Relaxed structures from a DFT study of H2O adsorbed on AlN(10-10), with one OH on each top Al and one H on each top N

They can include metastable forms and reference structures, such as a clean host or a free molecule. Learned potentials proposed many of the starting structures, and made any amorphous part.

A slab (Al48H26N48O13), relaxed in r2SCAN+rVV10 with the first 66 atoms held:
135
Lattice="10.556 0 0 -4.6852 8.7729 0 0 0 30" pbc="T T F"
H 3.759 1.331 5
H 6.495 2.793 5.001
H -1.322 4.256 5
H 1.415 5.717 5.001
H 4.154 7.18 5
H -3.665 8.642 5.001
O 1.744 0.235 5.521
O 4.482 1.697 5.521
O 7.219 3.159 5.521
O -0.599 4.622 5.521
O 2.139 6.083 5.521
O 4.877 7.546 5.521
H 8.129 1.276 6.295
H 0.311 2.738 6.295
H 3.049 4.2 6.295
H 5.787 5.662 6.295
H -2.032 7.125 6.295
H 0.706 8.587 6.295
Al 1.382 0.71 7.15
N 8.305 0.917 7.241
Al 4.12 2.172 7.15
N 0.487 2.38 7.241
Al 6.857 3.634 7.15
N 3.225 3.842 7.241
Al -0.961 5.096 7.15
N 5.963 5.304 7.241
Al 1.777 6.558 7.15
N -1.856 6.766 7.241
Al 4.515 8.021 7.15
N 0.882 8.228 7.241
Al 6.636 0.75 8.088
N 3.014 0.944 8.072
Al -1.182 2.212 8.088
N 5.751 2.406 8.072
Al 1.556 3.675 8.088
N 8.489 3.868 8.072
Al 4.293 5.137 8.088
N 0.671 5.33 8.072
Al -3.525 6.599 8.088
N 3.409 6.792 8.072
Al -0.787 8.061 8.088
N -4.409 8.254 8.072
N 6.924 0.212 9.869
Al 2.738 1.462 9.861
N -0.894 1.675 9.868
Al 5.475 2.924 9.861
N 1.844 3.137 9.868
Al -2.343 4.386 9.861
N 4.582 4.599 9.869
Al 0.395 5.848 9.861
N -3.237 6.061 9.869
Al 3.133 7.31 9.861
N -0.499 7.523 9.869
Al -4.685 8.772 9.861
Al 5.278 0.001 10.768
N 1.645 0.212 10.762
Al 8.015 1.463 10.768
N 4.383 1.675 10.762
Al 0.197 2.925 10.768
N 7.121 3.137 10.762
Al 2.935 4.387 10.768
N -0.697 4.599 10.762
Al 5.673 5.849 10.768
N 2.041 6.061 10.762
Al -2.145 7.311 10.768
N 4.778 7.523 10.762
Al 1.369 0.732 12.551
N 8.29 0.943 12.56
Al 4.107 2.193 12.553
N 0.477 2.406 12.554
Al 6.842 3.654 12.553
N 3.215 3.869 12.558
Al -0.974 5.118 12.551
N 5.947 5.329 12.557
Al 1.764 6.581 12.553
N -1.869 6.791 12.553
Al 4.5 8.042 12.553
N 0.872 8.256 12.56
N -2.066 3.868 13.449
N 0.674 5.327 13.45
N 6.147 8.252 13.449
Al 6.647 0.73 13.471
N 3.014 0.945 13.452
Al -1.17 2.195 13.45
N 5.752 2.404 13.456
Al 1.569 3.655 13.456
Al 4.304 5.118 13.462
Al 7.041 6.578 13.454
N 3.408 6.794 13.459
Al -0.778 8.042 13.452
Al -0.007 0.018 15.226
Al 2.73 1.483 15.235
N -0.885 1.677 15.232
Al 5.463 2.942 15.237
N 1.846 3.14 15.244
Al 8.2 4.409 15.229
Al 0.383 5.868 15.227
N 7.315 6.061 15.238
Al 3.121 7.33 15.242
N -0.504 7.517 15.229
N 6.924 0.213 15.275
N 4.579 4.601 15.252
N 1.662 0.185 16.076
N 4.397 1.648 16.079
N 7.135 3.114 16.071
N -0.683 4.572 16.073
N 2.049 6.04 16.086
N 4.794 7.503 16.083
Al 8.042 1.455 16.158
Al 0.21 2.906 16.154
Al 2.942 4.367 16.172
Al 5.685 5.826 16.169
Al -2.135 7.283 16.16
Al 0.581 8.741 16.176
H 1.468 0.522 17.025
H 4.236 1.982 17.037
H 6.927 3.432 17.025
H -0.886 4.92 17.018
H 1.852 6.377 17.036
H 4.614 7.833 17.037
O 8.395 1.039 17.82
O 0.402 2.339 17.789
O 3.115 3.807 17.804
O 5.894 5.29 17.805
O -1.956 6.703 17.788
O 0.658 8.113 17.79
H 9.234 1.401 18.15
H 1.117 2.728 18.305
H 3.846 4.168 18.318
H 6.632 5.685 18.285
H -1.202 7.092 18.25
H 0.875 8.747 18.488
H 7.033 1.559 18.734
O 6.092 1.775 18.943
H 6.104 2.369 19.696

A slab (Al48H26N48O13), relaxed in r2SCAN+rVV10 with the first 66 atoms held:
135
Lattice="10.556 0 0 -4.6852 8.7729 0 0 0 30" pbc="T T F"
H 3.759 1.331 5
H 6.495 2.793 5.001
H -1.322 4.256 5
H 1.415 5.717 5.001
H 4.154 7.18 5
H -3.665 8.642 5.001
O 1.744 0.235 5.521
O 4.482 1.697 5.521
O 7.219 3.159 5.521
O -0.599 4.622 5.521
O 2.139 6.083 5.521
O 4.877 7.546 5.521
H 8.129 1.276 6.295
H 0.311 2.738 6.295
H 3.049 4.2 6.295
H 5.787 5.662 6.295
H -2.032 7.125 6.295
H 0.706 8.587 6.295
Al 1.382 0.71 7.15
N 8.305 0.917 7.241
Al 4.12 2.172 7.15
N 0.487 2.38 7.241
Al 6.857 3.634 7.15
N 3.225 3.842 7.241
Al -0.961 5.096 7.15
N 5.963 5.304 7.241
Al 1.777 6.558 7.15
N -1.856 6.766 7.241
Al 4.515 8.021 7.15
N 0.882 8.228 7.241
Al 6.636 0.75 8.088
N 3.014 0.944 8.072
Al -1.182 2.212 8.088
N 5.751 2.406 8.072
Al 1.556 3.675 8.088
N 8.489 3.868 8.072
Al 4.293 5.137 8.088
N 0.671 5.33 8.072
Al -3.525 6.599 8.088
N 3.409 6.792 8.072
Al -0.787 8.061 8.088
N -4.409 8.254 8.072
N 6.924 0.212 9.869
Al 2.738 1.462 9.861
N -0.894 1.675 9.868
Al 5.475 2.924 9.861
N 1.844 3.137 9.868
Al -2.343 4.386 9.861
N 4.582 4.599 9.869
Al 0.395 5.848 9.861
N -3.237 6.061 9.869
Al 3.133 7.31 9.861
N -0.499 7.523 9.869
Al -4.685 8.772 9.861
Al 5.278 0.001 10.768
N 1.645 0.212 10.762
Al 8.015 1.463 10.768
N 4.383 1.675 10.762
Al 0.197 2.925 10.768
N 7.121 3.137 10.762
Al 2.935 4.387 10.768
N -0.697 4.599 10.762
Al 5.673 5.849 10.768
N 2.041 6.061 10.762
Al -2.145 7.311 10.768
N 4.778 7.523 10.762
Al 6.843 3.657 12.55
Al 1.368 0.732 12.553
N 8.292 0.943 12.552
Al 4.105 2.194 12.553
N 0.478 2.408 12.562
N 3.208 3.866 12.563
Al -0.972 5.117 12.552
N 5.951 5.331 12.555
Al 1.763 6.578 12.552
N -1.866 6.793 12.557
Al 4.502 8.043 12.552
N 0.868 8.253 12.556
N 5.752 2.406 13.449
N 8.489 3.869 13.447
N 3.41 6.791 13.447
Al 6.646 0.731 13.452
N 3.012 0.947 13.457
Al 9.382 2.194 13.452
Al 1.568 3.65 13.478
Al 4.305 5.119 13.452
N 0.674 5.325 13.456
Al -3.513 6.581 13.455
Al -0.777 8.043 13.459
N -4.408 8.255 13.454
Al -0.013 0.028 15.236
N 6.924 0.21 15.233
Al 2.731 1.476 15.242
N 9.654 1.677 15.231
Al 5.466 2.945 15.229
Al -2.353 4.405 15.226
N 4.587 4.604 15.236
Al 0.383 5.866 15.233
N -3.235 6.061 15.241
Al 3.123 7.332 15.225
N -0.499 7.52 15.245
N 1.846 3.135 15.292
N 1.658 0.184 16.078
N 4.408 1.644 16.068
N 7.136 3.112 16.073
N -0.688 4.576 16.074
N 2.053 6.04 16.075
N 4.792 7.5 16.075
Al 8.021 1.435 16.158
Al 0.183 2.896 16.191
Al 2.96 4.384 16.172
Al 5.687 5.833 16.153
Al -2.134 7.286 16.161
Al 0.609 8.744 16.158
H 1.53 0.488 17.049
H 4.222 1.912 17.039
H 6.946 3.448 17.024
H -0.883 4.908 17.025
H 1.86 6.388 17.022
H 4.587 7.844 17.021
O 8.193 0.865 17.789
O 0.166 2.381 17.831
O 3.329 3.993 17.835
O 5.876 5.275 17.791
O -1.959 6.728 17.796
O 0.823 8.203 17.793
H 4.144 4.409 18.165
H 8.927 1.284 18.261
H 6.589 5.67 18.306
H -1.26 7.135 18.319
H 1.566 8.592 18.271
H 0.934 2.193 18.387
H 2.974 2.579 18.596
O 2.671 1.647 18.762
H 3.061 1.362 19.591

A slab (Al48H26N48O13), relaxed in r2SCAN+rVV10 with the first 66 atoms held:
135
Lattice="10.556 0 0 -4.6852 8.7729 0 0 0 30" pbc="T T F"
H 3.759 1.331 5
H 6.495 2.793 5.001
H -1.322 4.256 5
H 1.415 5.717 5.001
H 4.154 7.18 5
H -3.665 8.642 5.001
O 1.744 0.235 5.521
O 4.482 1.697 5.521
O 7.219 3.159 5.521
O -0.599 4.622 5.521
O 2.139 6.083 5.521
O 4.877 7.546 5.521
H 8.129 1.276 6.295
H 0.311 2.738 6.295
H 3.049 4.2 6.295
H 5.787 5.662 6.295
H -2.032 7.125 6.295
H 0.706 8.587 6.295
Al 1.382 0.71 7.15
N 8.305 0.917 7.241
Al 4.12 2.172 7.15
N 0.487 2.38 7.241
Al 6.857 3.634 7.15
N 3.225 3.842 7.241
Al -0.961 5.096 7.15
N 5.963 5.304 7.241
Al 1.777 6.558 7.15
N -1.856 6.766 7.241
Al 4.515 8.021 7.15
N 0.882 8.228 7.241
Al 6.636 0.75 8.088
N 3.014 0.944 8.072
Al -1.182 2.212 8.088
N 5.751 2.406 8.072
Al 1.556 3.675 8.088
N 8.489 3.868 8.072
Al 4.293 5.137 8.088
N 0.671 5.33 8.072
Al -3.525 6.599 8.088
N 3.409 6.792 8.072
Al -0.787 8.061 8.088
N -4.409 8.254 8.072
N 6.924 0.212 9.869
Al 2.738 1.462 9.861
N -0.894 1.675 9.868
Al 5.475 2.924 9.861
N 1.844 3.137 9.868
Al -2.343 4.386 9.861
N 4.582 4.599 9.869
Al 0.395 5.848 9.861
N -3.237 6.061 9.869
Al 3.133 7.31 9.861
N -0.499 7.523 9.869
Al -4.685 8.772 9.861
Al 5.278 0.001 10.768
N 1.645 0.212 10.762
Al 8.015 1.463 10.768
N 4.383 1.675 10.762
Al 0.197 2.925 10.768
N 7.121 3.137 10.762
Al 2.935 4.387 10.768
N -0.697 4.599 10.762
Al 5.673 5.849 10.768
N 2.041 6.061 10.762
Al -2.145 7.311 10.768
N 4.778 7.523 10.762
Al 6.843 3.657 12.55
Al 1.368 0.732 12.553
N 8.292 0.943 12.552
Al 4.105 2.194 12.553
N 0.478 2.408 12.562
N 3.208 3.866 12.563
Al -0.972 5.117 12.552
N 5.951 5.331 12.555
Al 1.763 6.578 12.552
N -1.866 6.793 12.557
Al 4.502 8.044 12.551
N 0.868 8.253 12.556
N 5.752 2.406 13.449
N 8.489 3.869 13.447
N 3.41 6.791 13.447
Al 6.646 0.731 13.452
N 3.012 0.947 13.457
Al 9.382 2.194 13.453
Al 1.568 3.65 13.479
Al 4.305 5.119 13.452
N 0.674 5.325 13.456
Al -3.513 6.582 13.455
Al -0.777 8.043 13.459
N -4.408 8.255 13.454
Al -0.014 0.028 15.235
N 6.924 0.21 15.233
Al 2.731 1.477 15.242
N 9.653 1.677 15.231
Al 5.466 2.946 15.229
Al -2.353 4.405 15.226
N 4.587 4.604 15.236
Al 0.382 5.866 15.233
N -3.235 6.061 15.241
Al 3.122 7.332 15.225
N -0.499 7.521 15.245
N 1.846 3.135 15.293
N 1.658 0.184 16.078
N 4.407 1.645 16.068
N 7.136 3.112 16.073
N -0.688 4.576 16.074
N 2.053 6.041 16.075
N 4.791 7.5 16.075
Al 8.021 1.435 16.158
Al 0.183 2.896 16.191
Al 2.96 4.385 16.172
Al 5.687 5.834 16.153
Al -2.134 7.287 16.161
Al 0.609 8.745 16.159
H 1.529 0.49 17.048
H 4.22 1.911 17.039
H 6.945 3.448 17.024
H -0.883 4.909 17.025
H 1.86 6.388 17.022
H 4.587 7.844 17.021
O 8.192 0.865 17.788
O 0.164 2.379 17.831
O 3.33 3.999 17.836
O 5.876 5.276 17.792
O -1.958 6.728 17.796
O 0.823 8.205 17.794
H 4.145 4.415 18.164
H 8.925 1.283 18.261
H 6.59 5.67 18.306
H -1.258 7.133 18.319
H 1.569 8.593 18.27
H 0.931 2.193 18.389
H 2.976 2.586 18.591
O 2.674 1.652 18.755
H 3.08 1.358 19.573
